Relaxed structures: Ia-3 Lu2O3(100) on Fd-3m Lu2Ti2O7(100)

1 cell of Lu2O3(100) on 2 of Lu2Ti2O7(100), with [010] along [001]; the film is strained by −2.9% and −2.9% in the plane and +3.1% along its normal. The learned potential PET-MAD placed the film on the substrate, for up to three pairs of terminations. DFT then relaxed up to 6 Å on each side of the interface, with the rest of the substrate held and the rest of the film rigid, and the same atoms of each slab alone.

The interface (96 Lu, 208 O and 32 Ti atoms), relaxed in r2SCAN+rVV10:
336
Lattice="7.0265 7.0265 0 -7.0265 7.0265 0 0 0 60.48" pbc="T T F"
O -1.7 2.233 7.16
O -1.7 9.259 7.16
Ti -1.801 3.566 8.347
Ti -1.801 10.592 8.347
Lu -1.485 7.521 8.471
Lu 5.542 7.521 8.471
O -0.823 5.16 8.778
O -0.823 12.186 8.778
O -3.401 4.047 9.019
O 3.625 4.047 9.019
O -3.301 7.26 9.395
O 3.726 7.26 9.395
O 1.24 2.646 9.452
O 1.24 9.673 9.452
O -1.574 2.341 9.675
O -1.574 9.367 9.675
O 0.018 0.213 9.96
O 0.018 7.239 9.96
Lu -3.864 9.193 10.243
Lu 3.162 9.193 10.243
Ti -0.101 5.449 10.569
Ti -0.101 12.476 10.569
Ti 0.147 2.038 10.699
Lu -3.555 5.583 10.692
Lu 3.471 5.583 10.692
Ti 0.147 9.065 10.699
O -0.007 3.738 11.625
O -1.545 5.717 11.601
O 5.481 5.717 11.601
O -5.54 5.775 11.556
O 1.487 5.775 11.556
O -0.007 10.765 11.625
O 1.588 1.591 11.849
O -3.528 3.651 11.832
O 3.498 3.651 11.832
O 1.588 8.618 11.849
O -1.308 1.524 12.025
O -1.308 8.551 12.025
O -3.516 6.974 12.507
O 3.51 6.974 12.507
Lu -1.765 3.48 13.088
Ti -5.256 7.057 13.111
Ti -1.723 7.146 13.109
Ti 1.77 7.057 13.111
Ti 5.303 7.146 13.109
Lu -1.765 10.507 13.088
Lu 1.813 3.494 13.175
Lu 1.813 10.521 13.175
O 0 0 13.952
O 0 7.027 13.952
O 0 3.513 14.361
O -4.98 5.559 14.361
O -2.046 5.559 14.361
O 2.046 5.559 14.361
O 4.98 5.559 14.361
O -4.981 8.494 14.361
O -2.046 8.494 14.361
O 2.046 8.494 14.361
O 4.981 8.494 14.361
O 0 10.54 14.361
O -3.513 3.513 14.77
O 3.513 3.513 14.77
Lu 0 1.757 15.603
Ti -3.513 5.27 15.603
Lu 0 5.27 15.603
Ti 3.513 5.27 15.603
Ti -3.513 8.783 15.603
Lu 0 8.783 15.603
Ti 3.513 8.783 15.603
Lu 0 12.296 15.603
O -3.513 7.027 16.436
O 3.513 7.026 16.436
O 0 0 16.845
O -2.046 2.046 16.845
O 2.046 2.046 16.845
O -4.981 4.981 16.845
O -2.046 4.981 16.845
O 2.046 4.981 16.845
O 4.981 4.981 16.845
O 0 7.027 16.845
O -2.046 9.072 16.845
O 2.046 9.073 16.845
O 0 3.513 17.254
O 0 10.54 17.254
Ti -1.757 3.513 18.087
Ti 1.757 3.513 18.087
Lu -5.27 7.027 18.087
Lu -1.757 7.027 18.087
Lu 1.757 7.027 18.087
Lu 5.27 7.027 18.087
Ti -1.757 10.54 18.087
Ti 1.757 10.54 18.087
O -3.513 3.513 18.92
O 3.513 3.513 18.92
O -1.467 2.046 19.329
O 1.467 2.046 19.329
O -1.467 4.981 19.329
O 1.467 4.981 19.329
O -3.513 7.027 19.329
O 3.513 7.026 19.329
O -1.467 9.072 19.329
O 1.467 9.072 19.329
O -1.467 12.007 19.329
O 1.467 12.007 19.329
O 0 0 19.739
O 0 7.027 19.739
Ti 0 1.757 20.572
Lu -3.513 5.27 20.572
Ti 0 5.27 20.572
Lu 3.513 5.27 20.572
Lu -3.513 8.783 20.572
Ti 0 8.783 20.572
Lu 3.513 8.783 20.572
Ti 0 12.296 20.572
O 0 3.513 21.405
O 0 10.54 21.405
O -1.467 1.467 21.814
O 1.467 1.467 21.814
O -3.513 3.513 21.814
O 3.513 3.513 21.814
O -5.559 5.559 21.814
O -1.467 5.559 21.814
O 1.467 5.559 21.814
O 5.559 5.559 21.814
O -1.467 8.494 21.814
O 1.467 8.494 21.814
O -3.513 7.027 22.223
O 3.513 7.026 22.223
Lu -1.705 3.579 22.994
Ti -1.761 7.002 23.034
Ti 5.265 7.005 23.044
Lu -1.697 10.575 22.991
Lu 1.732 3.577 23.059
Ti -5.24 6.895 23.074
Ti 1.759 6.919 23.085
Lu 1.779 10.623 23.076
O -0.012 7.189 23.649
O -0.01 14.028 23.697
O -4.808 5.519 24.164
O -0.009 3.415 24.256
O -1.846 5.503 24.29
O 4.999 5.471 24.314
O 0.007 10.532 24.281
O 1.923 5.538 24.354
O 1.97 8.492 24.443
O -5.048 8.404 24.453
O 5.016 8.353 24.508
O -2.003 8.539 24.463
O 3.599 10.429 24.536
O 3.357 3.451 24.673
Lu -0.039 1.5 25.32
Lu -0.022 8.622 25.375
Ti -3.588 8.723 25.46
Ti 3.422 8.745 25.481
Ti -3.251 5.067 25.556
Ti 3.658 5.139 25.627
Lu -0.111 5.029 25.772
Lu -0.255 12.028 25.817
O -3.393 6.941 26.065
O 3.504 6.972 26.176
O -6.775 6.913 26.641
O 0.251 6.983 26.637
O 2.094 11.827 26.576
O -2.01 4.614 26.702
O -2.138 11.615 26.733
O 0.163 3.02 26.898
O 2.049 4.91 27.147
O 0.132 10.17 27.071
O 2.68 9.15 27.176
O -4.315 8.938 27.274
Lu -4.948 6.713 27.511
Lu 1.98 7.035 27.739
Ti 1.621 3.272 27.856
Ti 1.635 10.556 27.973
O -5.234 5.313 29.01
O 1.349 3.085 29.659
O 1.675 9.809 29.681
O 1.634 6.672 29.751
Lu 1.141 4.986 30.961
Lu 1.992 11.624 30.978
Lu 1.617 8.283 31.227
Lu -5.444 8.577 31.345
O -5.718 6.348 31.971
O -3.354 4.813 32.131
O 1.922 3.51 32.236
O -0.501 4.878 32.174
O -0.361 8.325 32.173
O 3.589 8.354 32.169
O 1.664 6.444 32.522
O -3.77 8.258 32.533
O 1.557 10.188 32.51
O -0.03 1.56 32.6
Lu -3.874 6.356 33.449
Lu -0.309 6.608 33.403
Lu 3.552 10.112 33.377
Lu 0.088 3.416 33.573
Lu -0.016 13.773 33.601
Lu 3.365 6.933 33.66
Lu -0.137 9.768 33.653
Lu -3.745 9.986 33.72
O -1.685 3.003 34.647
O 3.297 4.978 34.62
O -2.144 6.74 34.62
O -0.034 11.763 34.562
O 5.262 6.866 34.866
O -5.463 6.959 34.918
O -1.975 9.889 34.928
O 1.675 2.772 34.99
O -3.896 4.64 34.956
O 0.081 5.099 35.029
O 0.225 8.204 34.961
O 3.026 8.515 34.958
Lu -1.922 4.865 35.821
Lu -1.876 11.898 35.795
Lu 1.828 4.648 36.19
Lu -1.65 8.12 36.178
Lu 4.905 8.614 36.166
Lu 1.423 12.102 36.151
Lu -5.403 8.364 36.564
Lu 1.628 8.373 36.559
O -0.375 1.157 37.345
O 1.44 6.377 37.345
O -3.399 8.562 37.347
O 1.813 10.369 37.346
O -1.968 3.437 37.441
O 3.709 4.795 37.445
O -1.806 6.282 37.441
O -0.456 11.952 37.444
O 1.451 3.2 37.753
O -5.223 6.52 37.753
O 3.488 8.204 37.752
O -0.235 8.545 37.753
Lu -0.373 2.87 38.813
Lu 3.14 6.384 38.816
Lu -0.129 6.617 38.815
Lu -3.399 6.851 38.814
Lu -3.642 10.13 38.814
Lu 3.383 10.131 38.816
Lu 0.113 10.364 38.817
Lu -0.131 13.643 38.814
O -0.025 4.689 39.877
O -3.75 5.032 39.877
O 4.964 6.714 39.878
O -1.71 10.037 39.877
O 0.196 1.279 40.184
O 1.547 6.95 40.19
O -3.968 8.441 40.185
O 1.707 9.797 40.19
O -2.072 2.865 40.286
O 3.139 4.669 40.284
O -1.7 6.857 40.285
O 0.114 12.075 40.284
Lu -1.888 4.861 41.117
Lu -1.886 11.887 41.11
Lu 1.398 5.091 41.457
Lu 5.368 8.141 41.453
Lu -2.116 8.606 41.452
Lu 1.855 11.655 41.457
Lu -5.4 8.373 41.793
Lu 1.627 8.373 41.8
O 1.813 3.342 42.625
O -5.586 6.377 42.624
O -0.375 8.184 42.625
O 3.628 8.562 42.626
O -3.318 4.795 42.724
O -0.456 4.926 42.723
O 5.221 6.282 42.72
O -1.968 10.464 42.72
O -0.235 1.518 43.032
O 1.803 6.52 43.032
O -3.539 8.204 43.031
O 1.451 10.226 43.032
Lu 0.113 3.338 44.096
Lu -3.886 6.384 44.096
Lu -0.131 6.617 44.093
Lu 3.628 6.851 44.093
Lu -0.373 9.897 44.093
Lu -3.643 10.131 44.095
Lu 3.384 10.13 44.093
Lu -0.129 13.643 44.095
O -1.71 3.011 45.156
O 3.277 5.032 45.156
O -2.063 6.714 45.157
O -0.025 11.716 45.157
O 1.707 2.77 45.469
O -5.48 6.95 45.469
O 0.196 8.306 45.463
O 3.058 8.441 45.464
O -3.887 4.669 45.563
O 0.114 5.049 45.563
O 5.326 6.857 45.564
O -2.072 9.892 45.565
Lu -1.886 4.859 46.401
Lu -1.886 11.886 46.377
Lu 1.854 4.627 46.756
Lu -1.687 8.164 46.762
Lu 4.941 8.582 46.761
Lu 1.398 12.118 46.756
Lu -5.399 8.372 47.088
Lu 1.629 8.373 47.125
O -0.352 1.099 47.934
O -3.42 8.618 47.931
O -1.972 3.424 48.029
O 3.733 4.702 47.971
O -1.801 6.294 48.031
O -0.479 12.045 47.972
O 1.497 6.369 48.052
O 1.758 10.379 48.052
O 1.361 3.224 48.291
O -5.133 6.493 48.292
O 3.47 8.238 48.339
O -0.214 8.509 48.34
Lu 3.395 6.265 49.31
Lu -0.202 6.544 49.346
Lu 3.459 10.201 49.345
Lu -0.142 10.476 49.309
Lu -0.344 2.771 49.437
Lu -3.428 6.941 49.436
Lu -3.855 10.165 49.57
Lu 0.085 13.602 49.576
O 5.11 6.803 50.346
O -1.858 9.939 50.341
O -0.236 4.68 50.354
O -3.528 5.038 50.36
O 0.258 1.305 50.806
O 3.158 4.863 50.813
O -4.044 8.409 50.796
O 0.103 11.874 50.814
O -2.24 2.794 51.044
O -1.516 6.926 51.056
Lu -1.88 4.855 51.542
Lu 5.579 8.031 51.945
Lu -2.337 8.707 51.943
Lu -1.88 11.881 51.99
O 5.274 6.534 53.185
O -2.008 10.207 53.188

The strained slab of Ia-3 Lu2O3(100) alone (64 Lu and 96 O atoms), relaxed in r2SCAN+rVV10:
160
Lattice="7.0265 7.0265 0 -7.0265 7.0265 0 0 0 38.4" pbc="T T F"
O 1.513 6.71 7.571
O 1.779 10.01 7.571
Lu 1.2 5.187 8.777
Lu 1.646 8.36 8.772
Lu 2.093 11.533 8.777
Lu -5.381 8.36 9.18
O 2.009 3.393 9.664
O -5.744 6.3 9.663
O -3.258 4.799 9.94
O -0.476 4.894 9.94
O -0.341 8.357 9.917
O 3.633 8.363 9.917
O 0.046 1.515 10.382
O 1.682 6.43 10.365
O -3.78 8.178 10.381
O 1.61 10.29 10.365
Lu -0.299 6.639 11.148
Lu 3.592 10.081 11.147
Lu 0.104 3.416 11.287
Lu -3.837 6.278 11.286
Lu 3.391 6.958 11.394
Lu -0.098 9.762 11.395
Lu -3.719 10.036 11.369
Lu -0.014 13.711 11.369
O 3.322 4.974 12.338
O -0.029 11.746 12.338
O -1.619 2.979 12.392
O -2.115 6.715 12.392
O 5.286 6.85 12.624
O -1.994 9.87 12.624
O 1.73 2.771 12.672
O -5.463 6.923 12.672
O 0.236 8.204 12.72
O 3.057 8.516 12.72
O -3.851 4.615 12.764
O 0.118 5.078 12.764
Lu -1.867 11.873 13.537
Lu -1.867 4.847 13.581
Lu 1.856 4.638 13.918
Lu -1.636 8.12 13.918
Lu 4.929 8.6 13.918
Lu 1.437 12.082 13.919
Lu -5.38 8.36 14.288
Lu 1.647 8.36 14.306
O -0.355 1.144 15.091
O 1.461 6.364 15.09
O -3.378 8.549 15.092
O 1.833 10.356 15.091
O -1.948 3.424 15.186
O 3.729 4.782 15.19
O -1.786 6.269 15.186
O -0.436 11.939 15.189
O 1.472 3.187 15.498
O -5.203 6.507 15.498
O 3.508 8.191 15.497
O -0.215 8.532 15.498
Lu -0.353 2.857 16.559
Lu 3.16 6.371 16.561
Lu -0.109 6.604 16.561
Lu -3.379 6.838 16.559
Lu -3.622 10.117 16.559
Lu 3.403 10.118 16.561
Lu 0.133 10.351 16.562
Lu -0.11 13.63 16.559
O -0.005 4.676 17.623
O -3.73 5.019 17.622
O 4.984 6.701 17.623
O -1.69 10.024 17.622
O 0.216 1.266 17.929
O 1.567 6.937 17.935
O -3.948 8.428 17.93
O 1.728 9.784 17.935
O -2.051 2.852 18.031
O 3.159 4.656 18.029
O -1.68 6.844 18.03
O 0.134 12.062 18.029
Lu -1.867 4.847 18.862
Lu -1.866 11.874 18.855
Lu 1.418 5.078 19.202
Lu 5.388 8.128 19.198
Lu -2.096 8.593 19.197
Lu 1.875 11.642 19.202
Lu -5.38 8.36 19.538
Lu 1.647 8.36 19.545
O 1.833 3.329 20.37
O -5.566 6.364 20.369
O -0.354 8.171 20.37
O 3.648 8.549 20.371
O -3.297 4.782 20.469
O -0.436 4.913 20.469
O 5.241 6.269 20.465
O -1.948 10.451 20.465
O -0.215 1.505 20.777
O 1.823 6.507 20.778
O -3.519 8.191 20.777
O 1.472 10.213 20.778
Lu 0.134 3.325 21.841
Lu -3.866 6.371 21.841
Lu -0.11 6.604 21.839
Lu 3.648 6.838 21.839
Lu -0.353 9.884 21.838
Lu -3.623 10.118 21.84
Lu 3.404 10.117 21.839
Lu -0.109 13.63 21.84
O -1.69 2.998 22.902
O 3.297 5.019 22.902
O -2.043 6.701 22.902
O -0.005 11.703 22.902
O 1.728 2.757 23.214
O -5.459 6.937 23.215
O 0.216 8.293 23.209
O 3.078 8.428 23.209
O -3.867 4.656 23.308
O 0.134 5.036 23.308
O 5.346 6.844 23.31
O -2.051 9.879 23.31
Lu -1.866 4.846 24.146
Lu -1.866 11.873 24.122
Lu 1.874 4.613 24.501
Lu -1.667 8.151 24.507
Lu 4.962 8.569 24.506
Lu 1.419 12.105 24.502
Lu -5.379 8.359 24.834
Lu 1.649 8.36 24.87
O -0.332 1.086 25.679
O 3.753 4.689 25.716
O -3.4 8.605 25.676
O -0.459 12.032 25.717
O -1.952 3.411 25.775
O -1.78 6.281 25.776
O 1.517 6.356 25.798
O 1.778 10.365 25.797
O 1.381 3.211 26.037
O -5.112 6.48 26.037
O 3.491 8.225 26.084
O -0.194 8.496 26.085
Lu 3.415 6.252 27.055
Lu -0.182 6.531 27.091
Lu 3.479 10.188 27.09
Lu -0.121 10.463 27.055
Lu -0.324 2.758 27.183
Lu -3.408 6.928 27.182
Lu -3.835 10.152 27.315
Lu 0.105 13.589 27.321
O -0.216 4.667 28.099
O -3.507 5.025 28.105
O 5.13 6.79 28.091
O -1.837 9.926 28.086
O -4.024 8.396 28.542
O 0.278 1.292 28.551
O 3.178 4.85 28.558
O 0.123 11.861 28.56
O -2.22 2.781 28.79
O -1.495 6.913 28.802
Lu -1.86 4.842 29.287
Lu 5.599 8.018 29.691
Lu -2.317 8.694 29.688
Lu -1.86 11.868 29.735
O 5.295 6.521 30.93
O -1.988 10.194 30.933

The interface (96 Lu, 208 O and 32 Ti atoms), relaxed in r2SCAN+rVV10:
336
Lattice="7.0265 7.0265 0 -7.0265 7.0265 0 0 0 60.48" pbc="T T F"
O -2.269 5.097 7.243
O 4.758 5.097 7.243
O -2.276 8.955 7.241
O 4.75 8.955 7.241
Ti -2.33 3.513 8.127
Ti -2.33 10.54 8.127
Lu -1.822 7.032 8.178
Lu 5.204 7.032 8.178
O 3.217 3.514 9.325
O 3.217 10.54 9.325
O -1.39 2.237 9.52
O -1.39 4.782 9.523
O -3.365 7.028 9.535
O 3.661 7.028 9.535
O -1.39 9.263 9.52
O -1.39 11.808 9.523
O -0.033 7.024 9.868
O 6.994 7.024 9.868
Ti -0.202 1.707 10.747
Lu -3.449 5.252 10.663
Ti -0.204 5.31 10.749
Lu 3.577 5.252 10.663
Ti -0.202 8.734 10.747
Lu -3.448 8.806 10.663
Lu 3.578 8.806 10.663
Ti -0.204 12.336 10.749
O 0.046 3.511 11.551
O 0.046 10.538 11.551
O -5.487 5.573 11.724
O 1.54 5.573 11.724
O -5.485 8.482 11.724
O 1.541 8.482 11.724
O -3.477 3.514 12.012
O -1.502 5.577 11.971
O 5.524 5.577 11.971
O -1.502 8.476 11.97
O 5.525 8.476 11.97
O -3.477 10.54 12.012
O -3.496 7.026 12.508
O 3.53 7.026 12.508
Lu 1.743 3.51 13.114
Ti -5.233 7.024 13.073
Ti 1.794 7.024 13.073
Lu 1.743 10.537 13.114
Lu -1.775 3.514 13.221
Lu -1.775 10.54 13.221
Ti -1.75 7.026 13.304
Ti 5.277 7.026 13.304
O 0 0 14.012
O 0 7.027 14.012
O 0 3.513 14.421
O -4.98 5.559 14.421
O -2.046 5.559 14.421
O 2.046 5.559 14.421
O 4.98 5.559 14.421
O -4.981 8.494 14.421
O -2.046 8.494 14.421
O 2.046 8.494 14.421
O 4.981 8.494 14.421
O 0 10.54 14.421
O -3.513 3.513 14.831
O 3.513 3.513 14.831
Lu 0 1.757 15.664
Ti -3.513 5.27 15.664
Lu 0 5.27 15.664
Ti 3.513 5.27 15.664
Ti -3.513 8.783 15.664
Lu 0 8.783 15.664
Ti 3.513 8.783 15.664
Lu 0 12.296 15.664
O -3.513 7.027 16.496
O 3.513 7.026 16.496
O 0 0 16.906
O -2.046 2.046 16.906
O 2.046 2.046 16.906
O -4.981 4.981 16.906
O -2.046 4.981 16.906
O 2.046 4.981 16.906
O 4.981 4.981 16.906
O 0 7.027 16.906
O -2.046 9.072 16.906
O 2.046 9.073 16.906
O 0 3.513 17.315
O 0 10.54 17.315
Ti -1.757 3.513 18.148
Ti 1.757 3.513 18.148
Lu -5.27 7.027 18.148
Lu -1.757 7.027 18.148
Lu 1.757 7.027 18.148
Lu 5.27 7.027 18.148
Ti -1.757 10.54 18.148
Ti 1.757 10.54 18.148
O -3.513 3.513 18.981
O 3.513 3.513 18.981
O -1.467 2.046 19.39
O 1.467 2.046 19.39
O -1.467 4.981 19.39
O 1.467 4.981 19.39
O -3.513 7.027 19.39
O 3.513 7.026 19.39
O -1.467 9.072 19.39
O 1.467 9.072 19.39
O -1.467 12.007 19.39
O 1.467 12.007 19.39
O 0 0 19.799
O 0 7.027 19.799
Ti 0 1.757 20.632
Lu -3.513 5.27 20.632
Ti 0 5.27 20.632
Lu 3.513 5.27 20.632
Lu -3.513 8.783 20.632
Ti 0 8.783 20.632
Lu 3.513 8.783 20.632
Ti 0 12.296 20.632
O 0 3.513 21.465
O 0 10.54 21.465
O -1.467 1.467 21.874
O 1.467 1.467 21.874
O -3.513 3.513 21.874
O 3.513 3.513 21.874
O -5.559 5.559 21.874
O -1.467 5.559 21.874
O 1.467 5.559 21.874
O 5.559 5.559 21.874
O -1.467 8.494 21.874
O 1.467 8.494 21.874
O -3.513 7.027 22.283
O 3.513 7.026 22.283
Ti -5.288 7.015 23.04
Lu 1.735 3.51 23.086
Lu -1.729 3.553 23.119
Ti 1.772 7.018 23.066
Lu 1.75 10.519 23.084
Lu -1.757 10.574 23.089
Ti -1.766 7.088 23.164
Ti 5.311 7.083 23.175
O 0.004 7.022 23.716
O 0.005 13.973 23.657
O -0.001 10.56 24.16
O 0.01 3.495 24.286
O -5.08 5.512 24.413
O 1.959 5.491 24.411
O -5.107 8.492 24.404
O 1.95 8.549 24.401
O -1.932 5.528 24.483
O 5.108 5.486 24.543
O -1.968 8.511 24.512
O -3.542 10.48 24.519
O -3.451 3.496 24.594
O 5.151 8.452 24.609
Lu 0.018 5.385 25.439
Ti 3.515 5.206 25.484
Ti -3.601 5.253 25.461
Lu -0.008 8.836 25.481
Ti 3.454 8.752 25.499
Ti -3.718 8.807 25.555
Lu 0.032 12.24 25.607
Lu 0.224 1.909 25.81
O 3.354 6.947 26.138
O -3.461 7.045 26.108
O -6.766 7.032 26.623
O 0.381 7.083 26.569
O 0.227 10.474 26.718
O 0.327 3.867 26.94
O 3.45 4.369 27.046
O -4.277 4.817 27.037
O -4.85 9.05 26.958
O 2.93 9.256 27.097
Lu -4.995 6.742 27.858
Lu 1.926 7.389 27.876
Ti 1.874 3.961 28.069
Ti 1.65 10.618 28.314
O 0.906 12.167 28.818
O 0.996 8.877 28.934
O 1.833 5.599 28.96
O 2.028 3.087 29.549
O -4.353 6.982 29.733
O 2.681 10.591 29.808
Lu -4.433 8.609 31.017
Lu 1.616 9.035 30.993
Lu -4.959 5.322 31.077
Lu 1.966 5.085 31.209
O 2.317 7.283 31.841
O -0.057 8.824 32.128
O 0.052 12.299 32.065
O 1.708 3.121 32.181
O -3.036 5.303 32.162
O -2.841 8.78 32.25
O -5.068 7.152 32.438
O 3.631 5.061 32.479
O 0.345 5.394 32.467
O 2.019 10.498 32.475
Lu 0.033 10.568 33.323
Lu -3.115 7.011 33.406
Lu 0.431 7.27 33.423
Lu 3.616 6.874 33.517
Lu -3.52 10.277 33.547
Lu 0.313 3.648 33.636
Lu -3.305 3.863 33.61
Lu 0.24 13.717 33.564
O 0.304 1.621 34.544
O 3.632 8.884 34.496
O -1.28 6.892 34.59
O -1.745 10.658 34.612
O 5.36 6.762 34.78
O -1.451 3.739 34.873
O 1.894 3.847 34.939
O -3.649 5.428 34.927
O 2.042 6.674 34.851
O 0.465 9.001 34.916
O 0.575 12.164 34.897
O -3.515 8.552 35
Lu -1.551 1.73 35.726
Lu -1.511 8.782 35.776
Lu 1.76 1.964 36.133
Lu -1.774 5.505 36.134
Lu 2.179 8.561 36.093
Lu -1.303 12.067 36.114
Lu -5.059 5.269 36.508
Lu 1.974 5.275 36.511
O -0.029 5.077 37.293
O 3.974 5.456 37.294
O -4.868 7.263 37.293
O 1.786 10.297 37.292
O -0.111 1.819 37.391
O -1.623 7.357 37.388
O 4.055 8.715 37.392
O -1.46 10.202 37.388
O 2.149 3.413 37.7
O -3.193 5.097 37.699
O 1.797 7.12 37.7
O 0.111 12.465 37.7
Lu 0.215 3.51 38.761
Lu -0.027 6.79 38.76
Lu -3.298 7.025 38.763
Lu 3.73 7.024 38.761
Lu -6.567 7.258 38.764
Lu 3.486 10.304 38.763
Lu 0.216 10.537 38.762
Lu -3.053 10.771 38.761
O -1.717 3.607 39.825
O 5.662 6.931 39.824
O 0.32 8.609 39.824
O -3.404 8.952 39.824
O 0.542 5.199 40.131
O 3.404 5.334 40.132
O -4.973 6.69 40.137
O 1.893 10.87 40.137
O 0.46 1.942 40.231
O -1.726 6.785 40.233
O 3.485 8.589 40.231
O -1.355 10.777 40.232
Lu -1.54 1.754 41.057
Lu -1.542 8.781 41.064
Lu -1.312 5.035 41.4
Lu 5.256 5.5 41.399
Lu -4.826 8.549 41.404
Lu 1.744 9.011 41.404
Lu -5.053 5.267 41.747
Lu 1.972 5.267 41.74
O 1.786 3.27 42.571
O -3.053 5.456 42.573
O 2.158 7.263 42.572
O -0.029 12.104 42.572
O -1.46 3.176 42.667
O 5.404 7.357 42.667
O -2.972 8.715 42.671
O -0.111 8.846 42.67
O 3.833 5.097 42.978
O 0.111 5.438 42.979
O -5.229 7.12 42.98
O 2.149 10.44 42.979
Lu 0.216 3.51 44.042
Lu -3.053 3.745 44.04
Lu -3.297 7.024 44.04
Lu 3.729 7.025 44.042
Lu 0.459 7.258 44.043
Lu -3.541 10.304 44.042
Lu 0.215 10.537 44.04
Lu -0.027 13.817 44.04
O 0.32 1.583 45.104
O -1.364 6.931 45.103
O 3.622 8.952 45.104
O -1.717 10.634 45.104
O 1.893 3.844 45.416
O -3.623 5.334 45.411
O 2.053 6.69 45.416
O 0.542 12.226 45.41
O -1.355 3.751 45.511
O 5.301 6.785 45.512
O -3.542 8.589 45.51
O 0.46 8.969 45.51
Lu -1.541 1.753 46.324
Lu -1.54 8.779 46.348
Lu 1.744 1.985 46.703
Lu -1.739 5.475 46.708
Lu 2.2 8.547 46.703
Lu -1.341 12.084 46.709
Lu 1.973 5.265 47.035
Lu -5.052 5.267 47.072
O -0.134 1.912 47.919
O -0.006 5.019 47.881
O 3.952 5.512 47.878
O 4.079 8.622 47.918
O -4.923 7.272 47.999
O -1.626 7.344 47.977
O -1.455 10.214 47.978
O 1.842 10.289 47.999
O 2.24 3.387 48.239
O 1.706 7.144 48.238
O -3.21 5.131 48.286
O 0.132 12.429 48.287
Lu 0.204 0.343 49.256
Lu -3.222 7.094 49.292
Lu 3.74 10.185 49.257
Lu 0.144 10.464 49.293
Lu 0.002 6.691 49.384
Lu -3.083 10.861 49.383
Lu 0.431 3.469 49.523
Lu 3.517 7.059 49.517
O -1.571 3.697 50.293
O 5.515 6.832 50.288
O 0.11 8.6 50.301
O -3.182 8.958 50.307
O 3.328 5.303 50.743
O 0.449 1.741 50.761
O 0.603 5.225 50.752
O 3.504 8.783 50.76
O -1.895 6.714 50.991
O -1.17 10.846 51.003
Lu -1.534 8.775 51.489
Lu -1.534 1.748 51.937
Lu -1.102 4.925 51.892
Lu 5.035 5.601 51.89
O -1.406 3.427 53.132
O 5.364 7.1 53.135
